Relaxed structures: I4/m CsAgO(100) on Pnma LaYO3(110)

1 cell of CsAgO(100) on 1 of LaYO3(110), with [001] along [001]; the film is strained by +3.1% and −4.6% in the plane and +0.9% along its normal. The learned potential PET-MAD placed the film on the substrate, for up to three pairs of terminations. DFT then relaxed up to 6 Å on each side of the interface, with the rest of the substrate held and the rest of the film rigid, and the same atoms of each slab alone.

The interface (16 Ag, 16 Cs, 16 La, 64 O and 16 Y atoms), relaxed in r2SCAN+rVV10:
128
Lattice="5.8676 0 0 0 10.437 0 0 0 56" pbc="T T F"
La 0.001 0.406 7.399
O 0.98 8.805 7.722
O 3.73 0.076 7.806
O 5.114 2.582 8.085
Y 3.115 2.029 8.777
Y 0.057 7.206 8.814
O 1.216 0.8 9.327
La 2.731 9.196 9.558
O 2.197 3.803 9.665
O 4.95 5.612 9.977
O 1.75 7.033 10.039
La 0.004 3.44 10.13
O 5.052 8.65 10.147
O 4.035 1.315 10.564
Y 2.986 5.399 11.028
Y 5.862 0.146 11.193
O 1.8 9.455 11.749
O 0.74 2.078 12.102
La 0.102 7.219 12.156
O 4.045 3.841 12.323
O 1.202 5.166 12.458
La 3.013 1.761 12.645
O 3.699 6.891 12.667
O 4.741 10.002 12.983
Y 0 3.62 13.6
Y 2.934 8.839 13.6
O 1.126 7.676 14.217
O 2.17 0.339 14.539
La 2.841 5.522 14.589
O 4.741 2.061 14.77
O 1.808 3.412 14.899
O 5.104 5.134 15.131
La 5.774 10.388 15.08
O 4.06 8.234 15.453
Y 2.934 1.853 16.07
Y 0 7.071 16.07
O 1.808 5.908 16.686
O 0.764 9.008 17.009
La 0.093 3.754 17.059
O 4.06 0.294 17.24
O 1.126 1.644 17.369
O 3.697 3.366 17.601
La 3.027 8.621 17.55
O 4.741 6.466 17.923
Y 0 0.085 18.54
Y 2.934 5.303 18.54
O 1.126 4.141 19.156
La 2.841 1.986 19.529
O 2.17 7.24 19.479
O 4.741 8.963 19.71
O 1.808 10.313 19.839
La 5.774 6.853 20.02
O 5.104 1.599 20.07
O 4.06 4.698 20.393
Y 0 3.536 21.009
Y 2.934 8.754 21.009
O 1.808 2.37 21.623
O 0.786 5.466 21.919
La 0.076 0.202 21.963
O 4.137 7.205 22.169
O 1.124 8.557 22.293
La 3.03 5.127 22.493
O 3.676 10.267 22.542
O 4.736 2.901 22.868
Y 2.931 1.778 23.448
Y 0.087 6.95 23.512
O 1.052 0.732 24.079
O 2.076 6.65 24.466
La 2.979 8.838 24.474
O 2.154 3.632 24.562
O 4.854 5.331 24.627
La 5.729 3.138 25.045
O 5.201 8.512 24.983
O 4.112 1.054 25.297
Y 3.136 5.21 25.849
Y 0.139 10.382 25.811
O 2.043 9.639 26.487
O 4.09 3.559 26.932
O 0.727 1.761 27.053
La 2.974 1.512 27.27
O 3.302 6.851 27.297
Cs 0.317 7.018 27.295
Ag 3.354 8.724 28.242
Ag 3.076 5.618 28.906
O 3.414 0.102 29.361
Cs 5.867 3.783 29.606
Cs 0.394 0.107 29.904
O 2.888 4.385 30.501
Ag 3.301 9.128 30.979
Ag 3.046 6.11 31.564
Cs 3.115 2.115 31.966
O 0.178 2.193 32.075
O 3.157 7.876 32.591
Cs 0.195 7.465 33.005
Ag 0.183 0.744 33.51
Ag 0.182 3.684 33.504
O 0.179 5.132 34.95
Cs 3.115 5.444 34.95
Cs 3.12 9.425 34.959
O 0.187 9.732 34.957
Ag 0.184 0.741 36.405
Ag 0.181 3.69 36.403
Cs 0.183 7.433 36.921
O 3.116 7.43 37.186
O 0.183 2.216 37.826
Cs 3.118 2.216 38.094
Ag 3.117 5.963 38.615
Ag 3.116 8.902 38.609
Cs 0.181 0.225 40.056
Cs 0.186 4.207 40.064
O 3.12 4.513 40.062
O 3.113 10.35 40.055
Ag 3.118 5.96 41.51
Ag 3.115 8.908 41.508
Cs 3.117 2.215 42.026
O 0.178 2.215 42.238
O 3.116 7.436 42.944
Cs 0.185 7.432 43.329
Ag 0.183 0.753 43.667
Ag 0.182 3.679 43.664
O 0.189 5.106 45.111
O 0.178 9.763 45.115
Cs 3.121 5.481 45.191
Cs 3.118 9.38 45.195
Ag 0.191 0.755 46.571
Ag 0.184 3.687 46.577
O 0.189 2.22 47.983
Cs 3.123 2.208 48.55

The strained slab of I4/m CsAgO(100) alone (16 Ag, 16 Cs and 16 O atoms), relaxed in r2SCAN+rVV10:
48
Lattice="5.8676 0 0 0 10.437 0 0 0 35.84" pbc="T T F"
Cs 0.19 7.433 6.915
O 3.125 7.432 7.415
Ag 3.122 5.984 8.847
Ag 3.119 8.878 8.85
Cs 0.182 0.227 10.298
Cs 0.184 4.183 10.293
O 3.119 4.546 10.297
O 3.115 10.314 10.302
Ag 3.117 5.977 11.749
Ag 3.115 8.881 11.752
Cs 3.117 2.21 12.081
O 0.183 2.202 12.486
O 3.116 7.427 13.192
Cs 0.183 7.424 13.456
Ag 0.184 0.735 13.928
Ag 0.184 3.674 13.922
O 0.181 5.122 15.368
Cs 3.116 5.434 15.368
Cs 3.121 9.415 15.377
O 0.188 9.722 15.375
Ag 0.186 0.732 16.823
Ag 0.183 3.68 16.821
Cs 0.185 7.423 17.339
O 3.118 7.42 17.604
O 0.185 2.207 18.243
Cs 3.119 2.207 18.512
Ag 3.118 5.953 19.033
Ag 3.118 8.893 19.027
Cs 0.182 0.215 20.473
Cs 0.188 4.197 20.482
O 3.122 4.504 20.48
O 3.115 10.34 20.473
Ag 3.12 5.95 21.928
Ag 3.117 8.899 21.926
Cs 3.119 2.205 22.444
O 0.18 2.205 22.655
O 3.118 7.426 23.362
Cs 0.186 7.423 23.746
Ag 0.184 0.744 24.085
Ag 0.183 3.669 24.082
O 0.191 5.097 25.529
O 0.18 9.753 25.533
Cs 3.123 5.471 25.608
Cs 3.12 9.371 25.613
Ag 0.193 0.745 26.989
Ag 0.185 3.677 26.994
O 0.191 2.21 28.4
Cs 3.125 2.198 28.968
